Relaxed structures from a DFT study of COH adsorbed on Ni-terminated δ-Ni2Si(100) (axes b < a < c)

They can include metastable forms and reference structures, such as a clean host or a free molecule. Learned potentials proposed many of the starting structures, and made any amorphous part.

A slab (CHNi48OSi24), relaxed in rev-vdW-DF2 with the first 32 atoms held:
75
Lattice="10.2355 0 0 -0.551 10.2207 0 0 0 22.5" pbc="T T F"
Ni 0.311 1.679 6
Ni 7.85 4.234 6
Ni 5.154 6.789 6
Ni 2.457 9.344 6
Ni 4.737 0.949 6.646
Ni 2.041 3.504 6.646
Ni 9.58 6.059 6.646
Ni 6.883 8.614 6.646
Si 9.008 0.055 6.872
Si 6.311 2.61 6.872
Si 3.615 5.165 6.872
Si 0.918 7.72 6.872
Si 2.542 1.332 7.232
Si -0.155 3.887 7.232
Si 7.384 6.443 7.232
Si 4.687 8.998 7.232
Ni 8.507 2.226 7.459
Ni 5.81 4.782 7.459
Ni 3.114 7.337 7.459
Ni 0.417 9.892 7.459
Ni 6.777 0.401 8.104
Ni 4.081 2.956 8.104
Ni 1.384 5.511 8.104
Ni 8.923 8.067 8.104
Ni 0.762 2.154 8.508
Ni 8.3 4.709 8.508
Ni 5.604 7.264 8.508
Ni 2.907 9.819 8.508
Ni 9.268 0.329 9.154
Ni 6.571 2.884 9.154
Ni 3.874 5.439 9.154
Ni 1.178 7.994 9.154
Si 4.991 1.224 9.345
Si 7.143 8.882 9.343
Si 2.288 3.784 9.363
Si 9.845 6.322 9.364
Si 8.753 2.487 9.727
Si 6.041 5.031 9.785
Si 3.346 7.584 9.786
Si 0.655 10.136 9.787
Ni 2.771 1.581 9.946
Ni 7.62 6.684 9.947
Ni 4.935 9.262 9.931
Ni 0.074 4.131 9.975
Ni 4.461 3.429 10.518
Ni 1.809 5.96 10.544
Ni 9.37 8.475 10.521
Ni 7.25 0.897 10.559
Ni 5.199 6.865 11.029
Ni 2.534 9.396 11.038
Ni 0.245 1.699 11.081
Ni 7.869 4.181 11.075
Ni 4.758 0.914 11.586
Ni 1.992 3.45 11.598
Ni 9.53 6.009 11.598
Ni 6.846 8.631 11.582
Si 6.233 2.605 12.039
Si 8.453 10.19 12.065
Ni 5.747 4.8 12.202
Ni 3.091 7.312 12.221
Ni 0.438 9.835 12.197
Si 2.535 1.304 12.275
Si -0.193 3.844 12.323
Si 3.508 5.085 12.283
Si 7.355 6.439 12.28
Si 0.844 7.616 12.29
Si 4.686 8.987 12.292
Ni 8.46 2.182 12.534
Ni 4.063 2.916 12.87
Ni 1.331 5.458 12.909
Ni 8.882 8.044 12.877
Ni 6.805 0.42 12.992
C 7.518 1.72 14.044
O 7.431 2.187 15.257
H 8.01 2.974 15.383

A slab (CHNi48OSi24), relaxed in rev-vdW-DF2 with the first 32 atoms held:
75
Lattice="10.2355 0 0 -0.551 10.2207 0 0 0 22.5" pbc="T T F"
Ni 0.311 1.679 6
Ni 7.85 4.234 6
Ni 5.154 6.789 6
Ni 2.457 9.344 6
Ni 4.737 0.949 6.646
Ni 2.041 3.504 6.646
Ni 9.58 6.059 6.646
Ni 6.883 8.614 6.646
Si 9.008 0.055 6.872
Si 6.311 2.61 6.872
Si 3.615 5.165 6.872
Si 0.918 7.72 6.872
Si 2.542 1.332 7.232
Si -0.155 3.887 7.232
Si 7.384 6.443 7.232
Si 4.687 8.998 7.232
Ni 8.507 2.226 7.459
Ni 5.81 4.782 7.459
Ni 3.114 7.337 7.459
Ni 0.417 9.892 7.459
Ni 6.777 0.401 8.104
Ni 4.081 2.956 8.104
Ni 1.384 5.511 8.104
Ni 8.923 8.067 8.104
Ni 0.762 2.154 8.508
Ni 8.3 4.709 8.508
Ni 5.604 7.264 8.508
Ni 2.907 9.819 8.508
Ni 9.268 0.329 9.154
Ni 6.571 2.884 9.154
Ni 3.874 5.439 9.154
Ni 1.178 7.994 9.154
Si 4.99 1.215 9.262
Si 9.839 6.333 9.345
Si 2.3 3.78 9.378
Si 7.145 8.888 9.379
Si 8.745 2.47 9.782
Si 6.041 5.031 9.782
Si 3.337 7.572 9.791
Si 0.639 10.127 9.792
Ni 2.773 1.576 9.917
Ni 0.085 4.138 9.942
Ni 7.621 6.695 9.942
Ni 4.918 9.242 9.919
Ni 7.213 0.839 10.533
Ni 4.492 3.415 10.538
Ni 1.804 5.951 10.543
Ni 9.34 8.508 10.542
Ni 0.365 1.732 11.027
Ni 5.205 6.846 11.026
Ni 7.886 4.271 11.062
Ni 2.471 9.36 11.073
Ni 4.717 0.928 11.451
Ni 2.059 3.446 11.629
Ni 9.565 6.043 11.573
Ni 6.828 8.63 11.628
Si 6.336 2.636 12.031
Si 2.52 1.28 12.238
Ni 8.528 2.171 12.237
Ni 5.755 4.801 12.235
Ni 3.1 7.27 12.229
Si 4.638 8.973 12.24
Ni 0.35 9.873 12.228
Si -0.163 3.874 12.269
Si 3.525 5.042 12.316
Si 7.373 6.434 12.267
Si 0.864 7.662 12.271
Si 8.339 10.179 12.331
Ni 6.586 0.491 12.94
Ni 1.335 5.478 12.91
Ni 8.894 8.015 12.912
Ni 4.188 2.763 12.952
C 5.54 1.781 13.847
O 5.613 1.945 15.172
H 6.293 1.351 15.558

A slab (CHNi48OSi24), relaxed in rev-vdW-DF2 with the first 32 atoms held:
75
Lattice="10.2355 0 0 -0.551 10.2207 0 0 0 22.5" pbc="T T F"
Ni 0.311 1.679 6
Ni 7.85 4.234 6
Ni 5.154 6.789 6
Ni 2.457 9.344 6
Ni 4.737 0.949 6.646
Ni 2.041 3.504 6.646
Ni 9.58 6.059 6.646
Ni 6.883 8.614 6.646
Si 9.008 0.055 6.872
Si 6.311 2.61 6.872
Si 3.615 5.165 6.872
Si 0.918 7.72 6.872
Si 2.542 1.332 7.232
Si -0.155 3.887 7.232
Si 7.384 6.443 7.232
Si 4.687 8.998 7.232
Ni 8.507 2.226 7.459
Ni 5.81 4.782 7.459
Ni 3.114 7.337 7.459
Ni 0.417 9.892 7.459
Ni 6.777 0.401 8.104
Ni 4.081 2.956 8.104
Ni 1.384 5.511 8.104
Ni 8.923 8.067 8.104
Ni 0.762 2.154 8.508
Ni 8.3 4.709 8.508
Ni 5.604 7.264 8.508
Ni 2.907 9.819 8.508
Ni 9.268 0.329 9.154
Ni 6.571 2.884 9.154
Ni 3.874 5.439 9.154
Ni 1.178 7.994 9.154
Si 2.293 3.77 9.262
Si 7.142 8.888 9.345
Si 4.999 1.222 9.378
Si 9.839 6.336 9.379
Si 8.729 2.462 9.791
Si 6.047 5.025 9.782
Si 3.344 7.587 9.782
Si 0.64 10.127 9.792
Ni 2.772 1.576 9.917
Ni 0.077 4.131 9.919
Ni 7.623 6.693 9.942
Ni 4.924 9.251 9.942
Ni 7.194 0.844 10.543
Ni 4.517 3.391 10.538
Ni 1.797 5.97 10.533
Ni 9.341 8.507 10.542
Ni 7.904 4.288 11.027
Ni 2.507 9.4 11.027
Ni 0.326 1.694 11.073
Ni 5.188 6.827 11.062
Ni 2.021 3.483 11.45
Ni 4.678 0.964 11.629
Ni 9.598 6.005 11.628
Ni 6.868 8.599 11.573
Si 3.639 5.191 12.031
Si 2.49 1.308 12.238
Ni 8.441 2.209 12.229
Si -0.177 3.837 12.24
Ni 5.832 4.727 12.235
Ni 3.057 7.354 12.238
Ni 0.402 9.824 12.229
Si 6.193 2.514 12.316
Si 7.376 6.431 12.267
Si 0.828 7.597 12.331
Si 4.674 8.989 12.269
Si 8.402 10.218 12.271
Ni 6.747 0.35 12.91
Ni 1.484 5.325 12.94
Ni 8.873 8.035 12.911
Ni 3.881 3.053 12.951
C 2.826 4.348 13.847
O 2.984 4.428 15.172
H 2.353 5.073 15.56

A slab (CHNi48OSi24), relaxed in rev-vdW-DF2 with the first 32 atoms held:
75
Lattice="10.2355 0 0 -0.551 10.2207 0 0 0 22.5" pbc="T T F"
Ni 0.311 1.679 6
Ni 7.85 4.234 6
Ni 5.154 6.789 6
Ni 2.457 9.344 6
Ni 4.737 0.949 6.646
Ni 2.041 3.504 6.646
Ni 9.58 6.059 6.646
Ni 6.883 8.614 6.646
Si 9.008 0.055 6.872
Si 6.311 2.61 6.872
Si 3.615 5.165 6.872
Si 0.918 7.72 6.872
Si 2.542 1.332 7.232
Si -0.155 3.887 7.232
Si 7.384 6.443 7.232
Si 4.687 8.998 7.232
Ni 8.507 2.226 7.459
Ni 5.81 4.782 7.459
Ni 3.114 7.337 7.459
Ni 0.417 9.892 7.459
Ni 6.777 0.401 8.104
Ni 4.081 2.956 8.104
Ni 1.384 5.511 8.104
Ni 8.923 8.067 8.104
Ni 0.762 2.154 8.508
Ni 8.3 4.709 8.508
Ni 5.604 7.264 8.508
Ni 2.907 9.819 8.508
Ni 9.268 0.329 9.154
Ni 6.571 2.884 9.154
Ni 3.874 5.439 9.154
Ni 1.178 7.994 9.154
Si 4.997 1.222 9.344
Si 9.832 6.325 9.263
Si 2.303 3.777 9.378
Si 7.142 8.891 9.379
Si 8.73 2.461 9.792
Si 6.033 5.017 9.791
Si 3.35 7.581 9.782
Si 0.648 10.142 9.782
Ni 2.779 1.585 9.942
Ni 0.076 4.132 9.917
Ni 7.616 6.686 9.919
Ni 4.926 9.248 9.942
Ni 7.196 0.841 10.542
Ni 4.497 3.399 10.543
Ni 1.82 5.947 10.538
Ni 9.336 8.524 10.533
Ni 0.361 1.734 11.027
Ni 5.207 6.843 11.026
Ni 7.864 4.249 11.073
Ni 2.491 9.382 11.062
Ni 9.56 6.038 11.451
Ni 4.722 0.933 11.573
Ni 1.982 3.519 11.628
Ni 6.901 8.56 11.628
Si 0.943 7.746 12.035
Ni 8.492 2.158 12.229
Si -0.206 3.862 12.237
Ni 5.745 4.764 12.229
Si 7.361 6.392 12.24
Ni 3.136 7.282 12.235
Ni 0.36 9.91 12.237
Si 2.529 1.323 12.269
Si 6.256 2.552 12.271
Si 3.497 5.068 12.315
Si 4.679 8.986 12.267
Si 8.366 10.152 12.33
Ni 6.727 0.369 12.912
Ni 4.05 2.905 12.91
Ni 9.022 7.879 12.94
Ni 1.185 5.606 12.95
C 0.128 6.899 13.844
O 0.281 6.974 15.171
H -0.352 7.616 15.559

A slab (CHNi48OSi24), relaxed in rev-vdW-DF2 with the first 32 atoms held:
75
Lattice="10.2355 0 0 -0.551 10.2207 0 0 0 22.5" pbc="T T F"
Ni 0.311 1.679 6
Ni 7.85 4.234 6
Ni 5.154 6.789 6
Ni 2.457 9.344 6
Ni 4.737 0.949 6.646
Ni 2.041 3.504 6.646
Ni 9.58 6.059 6.646
Ni 6.883 8.614 6.646
Si 9.008 0.055 6.872
Si 6.311 2.61 6.872
Si 3.615 5.165 6.872
Si 0.918 7.72 6.872
Si 2.542 1.332 7.232
Si -0.155 3.887 7.232
Si 7.384 6.443 7.232
Si 4.687 8.998 7.232
Ni 8.507 2.226 7.459
Ni 5.81 4.782 7.459
Ni 3.114 7.337 7.459
Ni 0.417 9.892 7.459
Ni 6.777 0.401 8.104
Ni 4.081 2.956 8.104
Ni 1.384 5.511 8.104
Ni 8.923 8.067 8.104
Ni 0.762 2.154 8.508
Ni 8.3 4.709 8.508
Ni 5.604 7.264 8.508
Ni 2.907 9.819 8.508
Ni 9.268 0.329 9.154
Ni 6.571 2.884 9.154
Ni 3.874 5.439 9.154
Ni 1.178 7.994 9.154
Si 2.302 3.772 9.346
Si 9.833 6.333 9.342
Si 5.003 1.21 9.364
Si 7.131 8.894 9.363
Si 3.362 7.598 9.726
Si 8.741 2.472 9.786
Si 6.046 5.026 9.786
Si 0.648 10.142 9.787
Ni 2.778 1.574 9.948
Ni 0.096 4.15 9.933
Ni 7.612 6.691 9.946
Ni 4.918 9.239 9.975
Ni 7.202 0.849 10.544
Ni 4.532 3.362 10.516
Ni 9.306 8.535 10.52
Ni 1.857 6.013 10.558
Ni 0.359 1.758 11.038
Ni 7.922 4.283 11.029
Ni 5.095 6.805 11.079
Ni 2.482 9.273 11.084
Ni 4.685 0.893 11.598
Ni 2.005 3.522 11.587
Ni 9.596 6.024 11.58
Ni 6.835 8.561 11.596
Si 3.614 5.088 12.043
Si 0.834 7.711 12.063
Ni 8.482 2.201 12.221
Ni 5.832 4.718 12.202
Ni 0.359 9.908 12.197
Si 2.513 1.323 12.278
Si 6.236 2.497 12.283
Si -0.169 3.883 12.293
Si 7.379 6.414 12.279
Si 4.646 8.952 12.326
Si 8.356 10.194 12.289
Ni 3.07 7.288 12.553
Ni 6.727 0.343 12.908
Ni 4.041 2.936 12.867
Ni 8.903 8.023 12.875
Ni 1.398 5.536 12.982
C 2.653 6.315 14.048
O 3.141 6.269 15.258
H 2.678 5.592 15.8
